Relaxed structures: amorphous Al54K30B8Si8 oxide

A learned potential made each cell by melting and quenching, and DFT then relaxed it at 0 K.

A cell of the glass, with its volume free (Al24B3K13O55Si4), relaxed in r2SCAN+rVV10:
99
Lattice="11.5761 0 0 0 11.5761 0 0 0 11.5761" pbc="T T T"
Al 7.243 10.47 0.043
Al 1.536 11.3 0.044
O 0.794 1.39 0.076
O 7.013 4.922 0.168
O 0.234 10.088 0.253
O 6.838 8.74 0.377
Si 10.852 1.84 0.469
O 10.894 7.38 0.494
O 6.056 11.446 0.795
O 8.778 10.084 0.973
O 4.383 4.465 1.242
O 4.287 8.996 1.173
O 2.606 11.192 1.334
O 1.636 7.686 1.398
Al 10.513 3.944 1.593
Al 7.66 5.363 1.723
O 0.353 4.95 1.754
Al 0.166 6.692 1.873
O 8.314 7 1.944
Al 5.125 10.47 1.881
Al 7.964 8.787 1.976
O 10.836 2.207 2.08
K 2.13 2.76 2.149
O 8.983 4.385 2.244
Al 3.093 8.184 2.252
K 5.529 2.12 2.43
Al 4.55 5.282 2.748
O 6.442 9.557 2.841
O 6.369 5.451 2.997
O 3.795 6.808 3
Al 2.739 11.129 3.035
O 4.457 11.417 3.172
Al 9.425 7.139 3.436
O 11.136 6.949 3.468
O 8.991 8.844 3.463
O 2.633 9.368 3.536
K 10.436 11.211 3.503
O 1.605 0.513 3.901
O 3.997 4.136 3.947
Al 6.928 6.278 4.473
Si 6.371 9.544 4.476
K 8.855 3.347 4.695
O 8.629 6.142 4.68
K 1.818 5.813 4.78
O 6.671 7.976 4.921
O 4.895 9.467 5.192
O 7.358 10.6 5.159
Al 3.113 9.306 5.262
Al 4.775 4.344 5.468
Al 1.484 0.397 5.616
O 5.574 5.922 5.569
O 6.228 3.329 5.682
Al 5.052 7.639 5.943
O 3.279 7.719 5.993
K 9.128 8.526 6.132
O 2.308 10.533 6.174
O 11.431 0.548 6.287
B 6.063 2.109 6.32
O 1.93 1.943 6.506
O 4.798 1.666 6.621
O 7.186 1.405 6.667
O 3.705 4.275 6.829
Al 7.347 11.26 6.778
O 10.676 3.334 6.851
Al 0.251 1.952 7.241
Al 3.416 2.607 7.164
O 5.654 7.702 7.606
O 8.826 10.766 7.626
B 9.859 3.858 7.692
O 6.155 10.32 7.655
K 6.346 5.092 8.152
O 8.981 4.384 8.399
K 0.649 10.036 8.408
K 3.954 11.254 8.407
Si 6.148 8.949 8.507
K 3.227 6.996 8.63
O 0.433 2.163 8.916
O 3.366 2.316 8.898
O 7.757 8.681 8.881
Si 8.593 10.124 9.085
O 5.211 9.104 9.816
O 9.951 9.766 9.883
O 2.091 0.043 10.018
Al 1.71 1.777 10.008
B 3.7 3.128 10.003
O 1.438 8.048 10.028
O 4.816 3.907 10.076
O 7.697 11.066 10.056
K 8.079 2.429 10.373
K 8.914 6.802 10.601
O 2.694 3.018 10.922
O 4.822 6.62 11.006
K 2.077 5.498 11.303
Al 5.285 4.994 11.437
Al 5.217 8.257 11.38
O 10.396 3.3 11.483
Al 0.681 8.335 11.507
Al 10.121 10.494 11.486
O 9.897 0.649 11.552

A cell of the glass, with its volume free (Al24B4K14O55Si3), relaxed in r2SCAN+rVV10:
100
Lattice="11.4336 0 0 0 11.4336 0 0 0 11.4336" pbc="T T T"
K 2.418 5.438 0.183
O 4.7 3.223 0.405
O 3.011 0.942 0.485
O 7.267 4.501 0.529
O 8.265 6.985 0.754
O 8.227 10.083 0.771
O 0.032 4.891 0.983
O 10.938 10.379 0.985
K 7.782 1.901 1.052
B 10.437 4.308 1.512
Si 7.927 5.607 1.532
O 10.266 2.864 1.591
K 5.059 7.746 1.669
K 10.87 7.485 1.769
Al 2.895 0.196 2.002
O 9.334 4.976 2.09
O 3.546 10.006 2.229
Al 11.113 10.99 2.592
O 1.253 0.301 2.783
B 10.41 2.185 2.776
O 6.987 5.927 2.816
O 9.977 0.892 2.899
K 4.679 3.732 3.062
K 7.437 10.949 3.273
O 3.523 1.02 3.51
O 6.554 8.678 3.593
O 10.885 9.685 3.738
O 10.963 2.88 3.827
Al 3.604 9.623 3.935
Al 7.412 7.213 3.962
O 1.484 7.52 3.964
O 9.12 7.494 4.133
Al 2.072 0.499 4.456
O 6.287 1.447 4.588
K 10.522 5.383 4.649
O 4.116 8.055 4.589
Al 0.822 8.914 4.736
O 2.072 10.154 4.73
O 4.875 10.476 4.828
Al 4.664 0.875 4.941
O 3.072 5.227 4.858
Al 2.77 6.925 5.028
Al 9.746 8.886 4.952
B 11.379 2.53 5.098
O 1.018 1.673 5.247
Al 5.734 8.795 5.183
O 7.991 3.504 5.327
O 4.577 2.989 5.586
O 6.644 7.118 5.583
O 8.598 10.029 5.588
K 8.797 1.128 5.862
Al 6.33 2.706 5.871
O 3.154 0.75 6.042
O 11.116 8.633 6.019
O 10.804 3.041 6.18
Al 3.542 4.25 6.2
B 7.851 4.475 6.243
O 8.653 5.489 6.715
O 2.346 7.359 6.667
O 6.554 4.4 6.782
O 6.323 9.428 6.782
Al 1.984 1.735 6.885
Si 7.904 9.661 7.048
Al 7.555 6.882 7.068
O 2.305 3.432 7.231
O 6.407 1.755 7.347
O 4.155 5.32 7.526
O 8.577 8.225 7.477
K 11.145 6.639 7.78
K 4.154 10.401 7.848
Al 10.922 2.508 7.898
O 0.725 1.225 7.95
Al 3.102 6.732 8.094
O 8.322 10.794 8.101
Al 5.716 4.969 8.178
K 11.023 10.097 8.281
O 9.372 1.982 8.377
O 6.584 6.469 8.527
O 11.397 3.892 8.813
Al 1.699 4.117 8.869
Al 5.974 1.969 9
O 1.942 5.837 9.032
O 4.109 7.869 8.954
Al 8.564 0.701 9.201
O 6.012 3.777 9.424
O 4.446 1.347 9.537
K 8.892 4.388 9.581
Al 5.537 7.33 9.77
O 7.173 1.259 10.065
O 2.394 3.228 10.179
O 9.722 0.132 10.431
O 6.455 8.525 10.619
O 9.633 8.857 10.596
Al 3.625 2.195 10.844
O 5.1 6.006 10.857
K 0.418 1.726 11.036
Al 5.715 4.401 11.096
K 5.427 10.872 11.169
Al 8.023 8.476 11.326
Si 9.672 10.287 11.412

A cell of the glass, with its volume free (Al24B3K13O55Si4), relaxed in r2SCAN+rVV10:
99
Lattice="11.5182 0 0 0 11.5182 0 0 0 11.5182" pbc="T T T"
O 10.758 5.113 0.022
Al 1.62 8.351 0.225
O 9.732 7.28 0.402
O 2.952 7.284 0.453
O 10.902 1.056 0.609
O 7.826 5.085 0.778
O 5.599 6.217 0.921
O 2.349 0.854 1.055
O 9.805 9.779 1.166
Al 9.513 5.605 1.269
Al 0.77 1.355 1.635
K 7.974 2.456 1.645
Al 4.23 7.203 1.577
Al 10.141 11.372 1.625
K 1.527 5.402 1.699
O 0.667 8.623 1.733
O 5.097 8.709 1.679
Al 10.414 8.245 1.841
Al 6.915 5.905 2.082
Al 3.529 0.305 2.363
O 0.861 2.876 2.429
O 5.222 11.358 2.379
O 8.017 7.113 2.543
O 10.712 6.463 2.556
O 9.55 4.496 2.708
Si 5.591 9.822 2.735
O 7.228 9.782 2.776
O 2.81 10.291 2.758
O 0.238 11.396 2.788
Al 1.213 9.809 2.925
O 9.32 0.647 2.976
O 3.657 6.369 2.982
B 10.534 5.267 3.27
O 6.185 5.147 3.478
O 3.317 1.53 3.552
Al 8.089 8.51 3.551
O 9.859 8.776 3.605
Al 10.609 0.494 4.124
O 6.751 2.871 4.101
Al 0.616 3.244 4.082
B 5.929 3.854 4.053
Al 4.616 5.796 4.245
O 11.377 4.832 4.257
O 5.155 9.435 4.27
K 7.019 0.391 4.395
O 0.762 9.219 4.522
O 4.582 4.005 4.591
O 11.317 1.872 4.915
Al 3.549 2.535 4.901
Si 10.728 9.222 4.963
O 7.523 8.303 5.225
O 1.928 3.206 5.332
K 3.103 10.747 5.299
O 10.308 10.768 5.315
O 5.049 6.803 5.537
Al 5.737 8.376 5.504
O 4.541 1.68 6.051
K 8.522 3.825 6.197
O 10.314 8.228 6.162
Al 0.808 2.211 6.473
Al 8.606 8.07 6.682
O 1.857 0.929 6.933
K 11.327 5.649 6.913
O 6.661 0.372 7.065
O 5.396 9.253 7.052
O 8.301 6.458 7.243
Si 5.57 1.582 7.272
O 11.196 3.009 7.453
O 8.219 9.486 7.604
K 9.636 0.287 7.721
O 6.304 2.966 7.668
B 4.063 9.156 7.738
Al 6.707 10.272 7.835
O 3.402 10.354 7.893
K 5.197 5.891 7.954
O 3.63 7.992 8.149
Al 2.903 0.499 8.246
K 1.142 8.926 8.541
O 4.612 1.155 8.576
Al 8.422 5.964 8.914
O 8.274 4.223 9.148
O 10.073 6.476 9.313
Al 6.832 3.256 9.364
O 6.349 10.485 9.498
O 2.091 0.864 9.72
O 7.184 6.713 9.936
Al 5.648 0.463 10.02
K 10.644 2.938 10.005
O 6.817 1.737 10.231
O 5.695 4.303 10.232
K 4.603 8.829 10.522
O 0.57 7.404 10.69
Si 10.726 6.571 10.771
K 3.692 2.865 10.997
O 2.058 9.824 10.991
O 4.388 0.106 11.128
Al 6.553 5.555 11.051
Al 2.651 11.439 11.059
K 7.72 9.019 11.358

A cell of the glass, with its volume free (Al23B4K13O53Si3), relaxed in r2SCAN+rVV10:
96
Lattice="11.1522 0 0 0 11.1522 0 0 0 11.1522" pbc="T T T"
Al 9.591 1.426 0.017
O 7.086 3.309 0.039
O 1.851 8.781 0.134
O 2.292 2.476 0.176
K 8.946 7.552 0.258
O 6.375 9.775 0.425
Al 8.613 4.071 0.62
O 9.39 10.931 0.688
Al 3.536 3.531 0.778
O 3.536 10.901 0.827
Al 6.345 2.264 1.333
Al 7.692 10.498 1.289
O 9.358 2.562 1.38
O 4.665 2.473 1.718
K 0.541 3.806 1.722
O 8.533 5.371 1.777
O 10.62 8.681 1.823
Al 1.183 8.837 1.755
O 7.277 0.882 2.059
O 3.56 6.931 2.064
Al 10.372 10.395 2.089
O 1.083 10.61 2.182
Al 2.771 0.169 2.389
O 3.129 4.278 2.386
O 8.051 9.327 2.559
O 7.14 3.207 2.737
K 5.566 8.569 2.723
Al 8.55 1.961 2.911
O 5.95 5.924 2.934
Al 7.391 4.949 3.04
O 2.414 1.706 3.148
Al 4.259 5.528 3.117
Al 3.782 2.771 3.244
B 2.846 7.23 3.182
O 1.728 8.002 3.178
O 9.528 0.171 3.375
O 3.854 10.478 3.535
K 9.853 7.082 3.781
Al 8.313 10.171 4.064
O 9.316 2.621 4.327
O 4.586 4.107 4.332
O 3.359 6.63 4.332
O 4.787 1.746 4.545
O 8.13 5.153 4.639
O 6.713 10.629 4.695
Al 4.959 11.146 4.675
K 0.368 1.241 4.782
O 8.992 9.163 5.332
Si 5.2 3.075 5.425
Al 8.473 3.642 5.434
K 2.486 9.194 5.361
K 6.358 6.677 5.662
O 6.742 3.019 5.854
K 1.988 5.461 6.3
O 4.834 10.615 6.359
Al 6.586 10.547 6.557
O 0.844 10.69 6.637
O 4.303 3.192 6.747
O 0.567 7.936 6.908
Si 8.773 8.775 6.908
O 7.6 0.618 7.132
O 8.838 3.292 7.11
O 9.01 7.182 7.189
O 7.188 9.032 7.22
O 5.031 5.408 7.444
Al 7.46 2.277 7.466
Si 0.412 9.481 7.546
B 4.217 4.364 7.596
Al 10.627 6.832 7.769
O 11.053 5.17 7.911
K 4.435 8.315 7.91
O 9.904 9.545 7.852
K 10.425 1.333 8.073
O 3.091 4.246 8.365
K 3.933 1.437 8.541
K 7.464 5.126 8.684
O 6.491 2.645 8.859
O 1.345 9.357 8.914
O 2.779 6.916 9.367
O 10.935 7.101 9.565
Al 10.967 5.186 9.68
O 4.185 10.1 9.708
Al 2.804 5.209 9.8
Al 1.389 7.827 9.827
O 1.795 0.595 9.96
O 8.334 1.601 9.997
B 7.003 2.178 10.102
O 9.493 4.716 10.434
Al 2.572 10.268 10.424
O 1.256 4.961 10.571
B 1.394 1.677 10.687
O 0.033 1.915 10.721
O 5.964 1.271 10.856
O 4.09 4.759 10.887
Al 5.109 10.848 11.015
K 4.837 7.264 11.081

A cell of the glass, with its volume free (Al24B3K13O55Si4), relaxed in r2SCAN+rVV10:
99
Lattice="11.4838 0 0 0 11.4838 0 0 0 11.4838" pbc="T T T"
O 9.381 4.132 0.13
O 2.343 6.422 0.091
O 4.921 7.165 0.091
O 8.739 8.047 0.148
Al 1.824 4.732 0.226
O 11.463 7.933 0.253
O 2.853 8.894 0.288
O 10.139 10.213 0.483
O 6.973 0.368 0.581
Al 11.095 0.084 0.937
Al 5.326 0.54 1.061
O 2.875 3.775 1.164
O 0.37 5.288 1.182
Al 1.039 6.99 1.196
B 8.413 7.239 1.244
Al 3.114 10.337 1.194
O 1.337 11.086 1.317
Al 10.107 4.923 1.489
Al 5.499 6.772 1.691
O 9.372 6.487 1.821
O 7.156 7.324 1.754
O 4.995 2.026 1.894
K 8.007 2.504 1.881
O 4.847 10.455 1.955
O 10.226 0.897 2.181
Al 4.284 3.663 2.238
O 5.281 5.125 2.151
K 8.23 10.199 2.342
O 1.811 7.22 2.689
O 4.723 8.133 2.743
B 5.269 9.51 2.944
O 9.879 4.169 3.031
O 2.686 9.847 3.035
K 1.176 3.074 3.092
Al 1.081 10.528 3.057
O 11.208 9.383 3.226
Al 3.036 8.147 3.413
Al 10.527 0.836 3.894
O 3.672 3.448 3.889
K 11.062 6.669 3.886
O 0.804 0.496 3.952
O 6.012 9.838 3.957
K 4.062 0.822 4.243
K 7.452 5.995 4.226
Al 10.172 3.83 4.742
Si 10.597 9.596 4.743
O 9.721 10.94 4.684
O 10.132 2.127 4.921
O 0.302 4.48 5.04
O 3.055 7.874 5.143
O 9.667 8.312 5.239
Al 3.965 4.126 5.445
O 5.174 5.417 5.476
O 0.463 9.681 5.645
O 9.063 4.601 5.868
Al 4.072 6.646 6.084
Al 1.643 8.501 6.187
O 2.809 5.271 6.304
Al 1.019 5.364 6.316
O 0.742 7.063 6.39
O 4.258 2.741 6.547
K 6.482 9.829 6.527
K 0.281 0.732 6.574
B 9.353 8.199 6.624
K 6.825 3.47 7.154
O 4.834 7.7 7.22
O 9.049 9.387 7.231
O 9.255 7.019 7.259
Al 9.563 5.299 7.381
O 1.578 2.802 7.648
O 2.363 9.237 7.56
Al 3.157 2.201 7.725
O 11.353 4.976 7.74
Al 3.855 8.691 8.265
O 10.344 0.115 8.661
Al 0.593 3.708 8.722
O 8.653 4.612 8.731
O 3.241 0.91 8.813
Al 9.366 10.107 8.769
O 4.782 9.964 8.986
K 0.665 7.102 9.113
O 10.642 2.785 9.202
O 3.291 7.591 9.506
Al 4.548 0.063 9.63
O 5.924 1.114 9.604
O 7.943 10.555 9.598
K 6.767 8.038 9.718
O 10.324 8.946 9.67
K 1.359 10.328 9.701
Si 10.267 1.281 9.752
Al 9.173 3.612 10.013
O 8.715 1.759 10.173
O 1.4 4.175 10.152
Al 7.351 0.5 10.362
O 11.286 1.01 10.955
K 2.272 1.828 11.135
Si 3.449 7.555 11.082
Si 10.178 8.773 11.276
O 3.98 11.481 11.422

A cell of the glass, with its volume free (Al24B4K14O55Si3), relaxed in r2SCAN+rVV10:
100
Lattice="11.6596 0 0 0 11.6596 0 0 0 11.6596" pbc="T T T"
O 2.165 2.174 0.082
Al 4.153 7.761 0.229
Al 11.042 5.547 0.351
O 4.401 6.092 0.504
O 2.396 7.991 0.465
Si 8.817 9.501 0.484
Al 3.586 3.061 0.608
O 0.037 3.888 0.569
O 9.646 1.922 0.679
O 5.11 2.181 0.713
O 5.475 11.198 0.892
O 0.35 9.71 1.041
O 8.729 10.886 1.279
Al 1.28 2.95 1.39
O 8.703 8.272 1.547
O 4.987 8.597 1.494
K 7.931 3.879 1.686
Al 1.863 9.169 1.706
Al 8.927 0.858 1.849
Al 5.788 1.019 1.791
Si 4.726 10.134 1.849
O 3.112 10.396 1.801
O 10.82 6.223 1.94
O 2.762 3.707 2.027
K 6.58 6.746 2.135
O 7.355 1.42 2.345
O 0.55 1.843 2.493
K 2.727 6.14 2.703
Al 9.706 7.462 2.701
O 4.806 0.978 3.291
O 5.394 10.334 3.344
O 9.838 1.013 3.387
O 1.725 8.594 3.375
O 10.465 3.595 3.546
Si 11.037 2.078 3.586
Al 10.589 5.316 3.571
O 8.987 6.112 3.639
O 10.492 8.516 3.824
K 2.115 0.196 3.852
B 5.35 11.572 3.985
K 8.014 9.867 4.242
O 0.233 6.102 4.425
Al 0.334 7.879 4.401
K 3.555 3.118 4.799
O 3.87 7.435 4.774
O 0.177 1.792 5.012
Al 2.737 8.736 4.996
O 5.882 0.002 5.22
K 7.803 1.902 5.272
O 3.343 10.261 5.566
O 1.22 8.345 5.84
Al 5.152 7.236 5.913
O 6.563 8.316 5.945
O 5.519 5.565 6.225
B 11.491 2.001 6.339
Al 4.553 11.262 6.378
O 3.808 1.152 6.651
K 8.306 6.352 6.679
O 11.178 3.238 6.873
K 1.371 5.805 6.851
O 11.29 0.966 7.237
O 4.616 7.939 7.5
Al 6.089 9.009 7.516
O 3.508 3.817 7.574
Al 5.037 4.715 7.647
K 0.993 10.263 7.56
O 5.434 10.595 7.721
O 5.95 3.156 7.762
O 8.658 2.013 7.881
Al 4.311 2.243 7.881
Al 10.352 2.248 8.169
Al 7.51 3.07 8.667
O 7.344 8.729 8.68
O 8.13 4.686 8.785
Al 4.075 7.301 9.011
O 4.996 5.756 9.124
O 2.371 7.063 9.194
O 4.446 1.481 9.439
K 7.472 11.507 9.355
K 1.72 4.009 9.667
O 10.862 2.522 9.793
B 7.819 8.376 9.912
O 8.461 7.213 10.14
O 7.054 2.388 10.213
K 4.001 10.799 10.211
Al 8.23 5.503 10.313
O 4.601 8.291 10.321
O 0.713 9.229 10.367
Al 5.391 2.361 10.585
Al 1.461 7.619 10.561
O 4.31 3.805 10.804
Al 5.223 5.305 10.861
O 0.31 6.418 10.918
O 7.698 9.334 10.953
O 10.186 9.494 11.222
Al 10.291 3.119 11.306
O 9.577 4.78 11.284
K 0.264 0.471 11.355
O 6.863 5.235 11.357
B 11.529 9.429 11.447
